Relaxed surfaces of GeNb2Te4 (P2/m)

Miller indices refer to the conventional cell with roughly a = 7.1 Å, b = 3.7 Å, c = 7.5 Å, beta = 108.5°. A slab's termination, or an adsorbate's site, needn't be the most stable one. Unless it was free, the lattice is the bulk crystal's, which may come from another functional.

A (001) slab (2 Ge, 4 Nb and 8 Te atoms), relaxed in r2SCAN+rVV10:
14
Lattice="3.5954 0 0 0 6.9418 0 0 0 26.4329" pbc="T T F"
Te 0 3.47 7.39
Te 1.798 0.002 7.759
Nb 0 1.418 9.526
Ge 1.798 3.471 9.526
Nb 0 5.524 9.523
Te 1.798 6.939 11.292
Te 0 3.474 11.66
Te 0 1.264 14.773
Te 1.798 4.741 15.141
Ge 1.798 1.267 16.907
Nb 0 3.32 16.907
Nb 0 6.156 16.91
Te 1.798 4.736 18.673
Te 0 1.268 19.043
